Relaxed structures: P-3m1 CaZn2As2(0001) on Cmcm DyCl3(001)

6 cells of CaZn2As2(0001) on 4 of DyCl3(001), with [1-210] along [310]; the film is strained by +1.9% and −1.5% in the plane and +0.0% along its normal. The learned potential PET-MAD placed the film on the substrate, for up to three pairs of terminations. DFT then relaxed up to 6 Å on each side of the interface, with the rest of the substrate held and the rest of the film rigid, and the same atoms of each slab alone.

The interface (48 As, 24 Ca, 60 Cl, 20 Dy and 48 Zn atoms), relaxed in r2SCAN+rVV10:
200
Lattice="5.6654 5.8993 0 -9.4423 5.8993 0 0 0 61.44" pbc="T T F"
Cl -5.668 3.868 6.528
Cl -1.891 3.868 6.528
Cl 1.886 3.868 6.528
Cl -3.779 9.767 6.528
Cl -7.555 6.902 8.067
Cl -3.779 6.902 8.067
Cl -0.002 6.902 8.067
Cl 3.775 6.902 8.067
Dy -3.781 2.907 8.202
Dy -0.004 2.907 8.202
Dy -5.669 8.806 8.202
Dy -1.892 8.806 8.202
Cl -5.667 4.179 9.745
Cl -1.89 4.179 9.745
Cl 1.887 4.179 9.745
Cl -3.779 10.078 9.745
Cl 0.001 1.736 10.86
Cl -5.664 7.636 10.86
Cl -1.887 7.636 10.86
Cl 1.89 7.636 10.86
Dy -1.889 3.03 12.428
Dy 1.889 3.03 12.428
Cl -7.554 4.886 12.428
Cl -3.777 4.886 12.428
Cl 0 4.886 12.428
Cl 3.777 4.886 12.428
Dy -3.777 8.929 12.428
Dy 0 8.929 12.428
Cl 0 1.742 13.98
Cl -5.665 7.641 13.98
Cl -1.889 7.641 13.98
Cl 1.889 7.641 13.98
Cl -5.665 4.157 15.107
Cl -1.889 4.157 15.107
Cl 1.889 4.157 15.107
Cl -3.777 10.056 15.107
Dy -3.777 2.869 16.659
Dy 0 2.869 16.659
Cl -7.554 6.913 16.659
Cl -3.777 6.913 16.659
Cl 0 6.913 16.659
Cl 3.777 6.913 16.659
Dy -5.665 8.768 16.659
Dy -1.889 8.768 16.659
Cl -5.665 4.157 18.212
Cl -1.889 4.157 18.212
Cl 1.889 4.157 18.212
Cl -3.777 10.056 18.212
Cl 0 1.742 19.339
Cl -5.665 7.641 19.339
Cl -1.889 7.641 19.339
Cl 1.889 7.641 19.339
Dy -1.889 3.03 20.891
Dy 1.889 3.03 20.891
Cl -7.554 4.886 20.891
Cl -3.777 4.886 20.891
Cl 0 4.886 20.891
Cl 3.777 4.886 20.891
Dy -3.777 8.929 20.891
Dy 0 8.929 20.891
Cl 0.002 1.764 22.482
Cl -5.674 7.638 22.47
Cl -1.891 7.622 22.456
Cl 1.896 7.647 22.468
Cl -5.684 4.189 23.503
Cl -1.891 4.218 23.507
Cl 1.908 4.207 23.522
Cl -3.772 10.079 23.521
Dy -3.789 2.978 25.067
Dy -0.002 3.022 25.096
Dy -5.656 8.832 25.088
Dy -1.886 8.789 25.065
Cl -3.799 6.913 25.279
Cl 0.037 6.927 25.256
Cl -7.588 7.003 25.339
Cl 3.801 7.018 25.313
Cl -5.711 3.976 26.656
Cl -1.933 4.098 26.664
Cl 1.931 4.107 26.668
Cl -3.745 9.873 26.67
Zn 2.17 4.034 29.394
Zn -1.907 5 29.424
Zn -3.183 8.972 29.412
Zn -0.645 1.085 29.472
Zn -5.99 5.988 29.469
Zn 0.92 7.985 29.464
As -1.396 7.337 29.728
As 2.705 6.361 29.791
As -5.486 8.308 29.806
As -0.124 3.387 29.887
As -4.206 4.386 29.914
As -8.299 5.38 29.868
Ca 1.664 1.764 31.779
Ca -2.431 2.738 31.78
Ca 4.485 4.699 31.75
Ca 0.4 5.686 31.75
Ca -3.687 6.681 31.763
Ca -0.867 9.615 31.765
As -0.655 1.112 33.568
As 2.18 4.07 33.562
As -1.91 5.052 33.564
As -6.002 6.03 33.567
As 0.917 7.996 33.563
As -3.174 8.983 33.561
Zn -0.129 3.429 34.329
Zn -4.22 4.412 34.329
Zn -8.312 5.395 34.329
Zn 2.704 6.378 34.329
Zn -1.387 7.362 34.329
Zn -5.479 8.345 34.329
Zn -0.649 1.102 36.144
Zn 2.184 4.052 36.144
Zn -1.908 5.035 36.144
Zn -5.999 6.018 36.144
Zn 0.925 7.985 36.144
Zn -3.167 8.968 36.144
As -0.125 3.412 36.916
As -4.217 4.395 36.916
As -8.309 5.378 36.916
As 2.707 6.362 36.916
As -1.384 7.345 36.916
As -5.476 8.328 36.916
Ca 1.658 1.774 38.718
Ca -2.434 2.757 38.718
Ca 4.49 4.724 38.718
Ca 0.399 5.707 38.718
Ca -3.693 6.69 38.718
Ca -0.86 9.64 38.718
As -0.651 1.12 40.522
As 2.181 4.069 40.522
As -1.91 5.053 40.522
As -6.002 6.036 40.522
As 0.922 8.002 40.522
As -3.169 8.985 40.522
Zn -0.129 3.429 41.293
Zn -4.22 4.412 41.293
Zn -8.312 5.395 41.293
Zn 2.704 6.378 41.293
Zn -1.387 7.362 41.293
Zn -5.479 8.345 41.293
Zn -0.649 1.102 43.108
Zn 2.184 4.052 43.108
Zn -1.908 5.035 43.108
Zn -5.999 6.018 43.108
Zn 0.925 7.985 43.108
Zn -3.167 8.968 43.108
As -0.125 3.412 43.879
As -4.217 4.395 43.879
As -8.309 5.378 43.879
As 2.707 6.362 43.879
As -1.384 7.345 43.879
As -5.476 8.328 43.879
Ca 1.658 1.774 45.682
Ca -2.434 2.757 45.682
Ca 4.49 4.724 45.682
Ca 0.399 5.707 45.682
Ca -3.693 6.69 45.682
Ca -0.86 9.64 45.682
As -0.651 1.12 47.486
As 2.181 4.069 47.486
As -1.91 5.053 47.486
As -6.002 6.036 47.486
As 0.922 8.002 47.486
As -3.169 8.985 47.486
Zn -0.129 3.429 48.257
Zn -4.22 4.412 48.257
Zn -8.312 5.395 48.257
Zn 2.704 6.378 48.257
Zn -1.387 7.362 48.257
Zn -5.479 8.345 48.257
Zn -0.649 1.102 50.072
Zn 2.184 4.052 50.072
Zn -1.908 5.035 50.072
Zn -5.999 6.018 50.072
Zn 0.925 7.985 50.072
Zn -3.167 8.968 50.072
As -0.126 3.417 50.837
As -4.218 4.401 50.837
As -8.309 5.384 50.837
As 2.707 6.367 50.837
As -1.385 7.35 50.837
As -5.476 8.334 50.837
Ca 1.66 1.791 52.635
Ca -2.432 2.775 52.635
Ca 4.493 4.741 52.635
Ca 0.401 5.724 52.635
Ca -3.691 6.707 52.635
Ca -0.858 9.657 52.635
As -0.652 1.126 54.575
As 2.18 4.076 54.575
As -1.911 5.059 54.575
As -6.003 6.042 54.575
As 0.922 8.008 54.575
As -3.17 8.992 54.575
Zn -0.127 3.441 54.947
Zn -4.219 4.424 54.947
Zn -8.311 5.408 54.947
Zn 2.705 6.391 54.947
Zn -1.386 7.374 54.947
Zn -5.478 8.357 54.947

The strained slab of P-3m1 CaZn2As2(0001) alone (48 As, 24 Ca and 48 Zn atoms), relaxed in r2SCAN+rVV10:
120
Lattice="5.6654 5.8993 0 -9.4423 5.8993 0 0 0 40.32" pbc="T T F"
Zn -0.652 1.097 7.415
Zn 2.18 4.046 7.415
Zn -1.912 5.031 7.414
Zn -6.004 6.014 7.414
Zn 0.921 7.979 7.416
Zn -3.171 8.963 7.416
As -0.131 3.414 7.778
As -4.223 4.397 7.778
As -8.314 5.38 7.779
As 2.702 6.362 7.779
As -1.39 7.346 7.779
As -5.482 8.329 7.778
Ca 1.655 1.764 9.726
Ca -2.436 2.747 9.726
Ca 4.487 4.714 9.724
Ca 0.396 5.697 9.726
Ca -3.695 6.679 9.727
Ca -0.863 9.629 9.725
As -0.651 1.12 11.524
As 2.181 4.07 11.524
As -1.91 5.053 11.524
As -6.002 6.037 11.524
As 0.922 8.003 11.524
As -3.169 8.986 11.524
Zn -0.127 3.435 12.289
Zn -4.218 4.418 12.289
Zn -8.31 5.401 12.289
Zn 2.706 6.384 12.289
Zn -1.386 7.367 12.289
Zn -5.477 8.351 12.289
Zn -0.647 1.108 14.104
Zn 2.186 4.058 14.104
Zn -1.906 5.041 14.104
Zn -5.998 6.024 14.104
Zn 0.927 7.99 14.104
Zn -3.165 8.974 14.104
As -0.123 3.418 14.875
As -4.215 4.401 14.875
As -8.307 5.384 14.875
As 2.709 6.367 14.875
As -1.382 7.351 14.875
As -5.474 8.334 14.875
Ca 1.66 1.78 16.678
Ca -2.432 2.763 16.678
Ca 4.492 4.73 16.678
Ca 0.4 5.713 16.678
Ca -3.691 6.696 16.678
Ca -0.858 9.646 16.678
As -0.649 1.125 18.482
As 2.183 4.075 18.482
As -1.908 5.058 18.482
As -6 6.042 18.482
As 0.924 8.008 18.482
As -3.167 8.991 18.482
Zn -0.127 3.435 19.253
Zn -4.218 4.418 19.253
Zn -8.31 5.401 19.253
Zn 2.706 6.384 19.253
Zn -1.386 7.367 19.253
Zn -5.477 8.351 19.253
Zn -0.647 1.108 21.068
Zn 2.186 4.058 21.068
Zn -1.906 5.041 21.068
Zn -5.998 6.024 21.068
Zn 0.927 7.99 21.068
Zn -3.165 8.974 21.068
As -0.123 3.418 21.839
As -4.215 4.401 21.839
As -8.307 5.384 21.839
As 2.709 6.367 21.839
As -1.382 7.351 21.839
As -5.474 8.334 21.839
Ca 1.66 1.78 23.642
Ca -2.432 2.763 23.642
Ca 4.492 4.73 23.642
Ca 0.4 5.713 23.642
Ca -3.691 6.696 23.642
Ca -0.858 9.646 23.642
As -0.649 1.125 25.446
As 2.183 4.075 25.446
As -1.908 5.058 25.446
As -6 6.042 25.446
As 0.924 8.008 25.446
As -3.167 8.991 25.446
Zn -0.127 3.435 26.216
Zn -4.218 4.418 26.216
Zn -8.31 5.401 26.216
Zn 2.706 6.384 26.216
Zn -1.386 7.367 26.216
Zn -5.477 8.351 26.216
Zn -0.647 1.108 28.031
Zn 2.186 4.058 28.031
Zn -1.906 5.041 28.031
Zn -5.998 6.024 28.031
Zn 0.927 7.99 28.031
Zn -3.165 8.974 28.031
As -0.124 3.423 28.796
As -4.216 4.407 28.796
As -8.307 5.39 28.796
As 2.709 6.373 28.796
As -1.383 7.356 28.796
As -5.475 8.339 28.796
Ca 1.662 1.797 30.595
Ca -2.43 2.78 30.595
Ca 4.495 4.747 30.595
Ca 0.403 5.73 30.595
Ca -3.689 6.713 30.595
Ca -0.856 9.663 30.595
As -0.65 1.132 32.535
As 2.182 4.081 32.535
As -1.909 5.065 32.535
As -6.001 6.048 32.535
As 0.923 8.014 32.535
As -3.168 8.998 32.535
Zn -0.126 3.447 32.906
Zn -4.217 4.43 32.906
Zn -8.309 5.413 32.906
Zn 2.707 6.397 32.906
Zn -1.385 7.38 32.906
Zn -5.476 8.363 32.906
